Relaxed structures from a DFT study of these cases:
- solid Ni(tmeda)(C8H4F3O2S)2 (C8H4F3O2S has SMILES O=C(C=C([O-])C(F)(F)F)c1cccs1); molecular crystal, 4 formula units per primitive cell
- gaseous Ni(tmeda)(C8H4F3O2S)2 (C8H4F3O2S has SMILES O=C(C=C([O-])C(F)(F)F)c1cccs1); 4 formula units per primitive cell

They can include metastable forms, forms that only their symmetry keeps from distorting, and reference structures, such as a clean host or a free molecule. Many lattices were held, and may come from another functional.

The crystal (NiC22H24N2S2O4F6, net moment 8 μB), relaxed in rev-vdW-DF2 with the lattice free:
{"group": "P2_1/c", "cell": {"a": 11.507, "b": 15.102, "c": 14.992, "beta": 91.84}, "sites": [["C", "4e", 0.0094, 0.6002, 0.3639], ["C", "4e", 0.0804, 0.0611, 0.0909], ["C", "4e", 0.0922, 0.5003, 0.8393], ["C", "4e", 0.0925, 0.0823, 0.3785], ["C", "4e", 0.117, 0.5625, 0.3315], ["C", "4e", 0.1336, 0.567, 0.8983], ["C", "4e", 0.1403, 0.0288, 0.8474], ["C", "4e", 0.1493, 0.205, 0.1044], ["C", "4e", 0.1648, 0.5345, 0.9822], ["C", "4e", 0.1712, 0.1209, 0.0732], ["C", "4e", 0.2016, 0.6756, 0.0617], ["C", "4e", 0.2122, 0.5814, 0.0605], ["C", "4e", 0.234, 0.6707, 0.62], ["C", "4e", 0.2422, 0.0707, 0.8237], ["C", "4e", 0.2548, 0.1695, 0.8458], ["C", "4e", 0.2584, 0.7296, 0.124], ["C", "4e", 0.3781, 0.7203, 0.384], ["C", "4e", 0.4094, 0.0829, 0.2426], ["C", "4e", 0.4449, 0.5748, 0.4233], ["C", "4e", 0.4556, 0.1604, 0.1895], ["C", "4e", 0.4755, 0.1147, 0.3952], ["C", "4e", 0.478, 0.5352, 0.8417], ["F", "4e", 0.1576, 0.2076, 0.8785], ["F", "4e", 0.1701, 0.6445, 0.6908], ["F", "4e", 0.1734, 0.644, 0.5444], ["F", "4e", 0.2831, 0.217, 0.7721], ["F", "4e", 0.3346, 0.6223, 0.624], ["F", "4e", 0.3432, 0.1832, 0.9084], ["H", "4e", 0.0634, 0.5125, 0.7705], ["H", "4e", 0.064, 0.1448, 0.349], ["H", "4e", 0.0753, 0.0683, 0.8804], ["H", "4e", 0.0809, 0.5083, 0.571], ["H", "4e", 0.1414, 0.6364, 0.8797], ["H", "4e", 0.1462, 0.7067, 0.0105], ["H", "4e", 0.2035, 0.2363, 0.5997], ["H", "4e", 0.2494, 0.1029, 0.0382], ["H", "4e", 0.2927, 0.7044, 0.4103], ["H", "4e", 0.3234, 0.0995, 0.2691], ["H", "4e", 0.3587, 0.5599, 0.4493], ["H", "4e", 0.3664, 0.7316, 0.8295], ["H", "4e", 0.3884, 0.1024, 0.4223], ["H", "4e", 0.39, 0.5461, 0.8678], ["H", "4e", 0.3915, 0.1798, 0.1363], ["H", "4e", 0.3967, 0.0244, 0.1995], ["H", "4e", 0.434, 0.7492, 0.4383], ["H", "4e", 0.4559, 0.0521, 0.6064], ["H", "4e", 0.4575, 0.5987, 0.0533], ["H", "4e", 0.4699, 0.2181, 0.2331], ["H", "4e", 0.4831, 0.5128, 0.4001], ["H", "4e", 0.4832, 0.1848, 0.3776], ["H", "4e", 0.4907, 0.5779, 0.7836], ["H", "4e", 0.4999, 0.1032, 0.0219], ["N", "4e", 0.4313, 0.6388, 0.3494], ["N", "4e", 0.4931, 0.0585, 0.3161], ["Ni", "4e", 0.3367, 0.5841, 0.2362], ["O", "4e", 0.1833, 0.6152, 0.2899], ["O", "4e", 0.2606, 0.5348, 0.1225], ["O", "4e", 0.3303, 0.7091, 0.1872], ["O", "4e", 0.332, 0.0396, 0.787], ["S", "4e", 0.0191, 0.2113, 0.1561], ["S", "4e", 0.1443, 0.079, 0.4868]]}

A free molecule (22 C, 6 F, 24 H, 2 N, 1 Ni, 4 O and 2 S atoms, net moment 2 μB), relaxed in rev-vdW-DF2:
61
pbc="F F F"
H 4.209 0.001 4.692
H 4.904 -2.247 -3.26
H 5.741 1.34 2.996
H 5.096 -4.01 -1.294
H 4.385 2.073 0.861
H 3.003 -3.894 0.299
H 2.793 2.25 -0.692
H 1.132 -3.217 1.309
H -1.301 -1.006 -3.043
H -1.694 0.725 -3.164
H -2.929 -0.508 -3.632
H -3.932 -1.887 -1.943
H -3.478 -1.689 -0.209
H -2.302 -2.365 -1.351
H -3.018 3.6 0.851
H -2.224 3.095 -0.687
H -1.257 3.242 0.792
H -1.52 1.702 2.6
H -2.673 0.351 2.478
H -3.288 2.04 2.656
H -3.284 1.655 -1.863
H -4.585 0.445 -1.751
H -4.058 0.154 0.71
H -4.573 1.812 0.313
F 1.009 1.939 -3.839
F 2.503 3.174 -2.807
F 0.425 3.866 -2.961
F -2.254 -3.415 2.674
F -0.144 -3.755 3.178
F -1.141 -1.907 3.818
O 0.398 0.817 1.146
O 0.296 -0.988 -1.037
O -0.404 1.674 -1.452
O -1.52 -1.2 1.15
S 2.296 0.237 3.193
S 2.751 -1.48 -2.4
C 3.907 0.419 3.734
C 4.183 -2.412 -2.464
C 4.686 1.119 2.836
C 4.261 -3.324 -1.431
C 3.957 1.511 1.69
C 3.137 -3.259 -0.576
C 1.79 1.892 -0.477
C 0.511 -2.459 0.838
C 1.538 1.271 0.777
C 0.944 -1.882 -0.387
C 2.631 1.106 1.733
C 2.217 -2.301 -0.972
C 0.818 2.049 -1.457
C -0.663 -2.087 1.482
C 1.204 2.759 -2.764
C -1.038 -2.8 2.79
C -2.104 -0.265 -2.933
C -3.113 -1.633 -1.24
C -2.241 2.952 0.399
C -2.502 1.4 2.21
C -3.611 0.755 -1.321
C -3.768 1.063 0.162
N -2.584 -0.288 -1.537
N -2.491 1.539 0.74
Ni -1.033 0.254 -0.162

A free molecule (22 C, 6 F, 24 H, 2 N, 1 Ni, 4 O and 2 S atoms, net moment 2 μB), relaxed in rev-vdW-DF2:
61
pbc="F F F"
H -1.458 5.481 -2.668
H 4.748 0.454 -4.066
H -1.074 4.183 -4.943
H 5.003 2.906 -3.1
H -0.84 1.592 -4.537
H 3.521 3.244 -0.951
H -0.608 -0.397 -3.558
H 2.02 2.943 0.669
H 2.178 -2.518 0.952
H 0.794 -3.547 0.513
H 1.711 -3.88 2.033
H 1.573 -2.339 3.868
H 0.546 -0.863 3.751
H 2.022 -0.982 2.776
H -4.075 -2.174 1.254
H -2.603 -2.849 0.461
H -3.309 -1.339 -0.143
H -2.37 0.703 2.713
H -3.949 -0.158 2.548
H -3.199 0.675 1.139
H -1.079 -3.582 1.77
H -0.528 -3.492 3.461
H -1.566 -1.188 3.642
H -2.767 -2.452 3.283
F -0.204 -2.613 -4.149
F -1.217 -3.897 -2.683
F 0.937 -3.506 -2.498
F 1.05 4.141 2.416
F -1.002 3.389 2.631
F 0.564 2.72 4.018
O -1.195 0.702 -0.456
O 1.433 -0.272 -0.032
O -0.595 -2.072 -0.672
O -0.105 0.808 2.106
S -1.368 3.381 -1.423
S 3.179 -0.115 -2.283
C -1.332 4.408 -2.79
C 4.252 0.86 -3.188
C -1.131 3.71 -3.963
C 4.37 2.133 -2.666
C -1.006 2.32 -3.743
C 3.574 2.312 -1.513
C -0.727 -0.484 -2.481
C 1.551 1.97 0.794
C -1.019 0.686 -1.726
C 1.908 0.917 -0.092
C -1.115 1.977 -2.404
C 2.861 1.173 -1.17
C -0.555 -1.736 -1.904
C 0.605 1.826 1.802
C -0.259 -2.93 -2.823
C 0.314 3.03 2.71
C 1.332 -3.092 1.353
C 1.182 -1.556 3.189
C -3.113 -1.928 0.763
C -2.994 0.095 2.048
C -0.767 -2.886 2.563
C -1.891 -1.908 2.876
N 0.434 -2.171 2.076
N -2.265 -1.133 1.672
Ni -0.377 -0.68 0.772
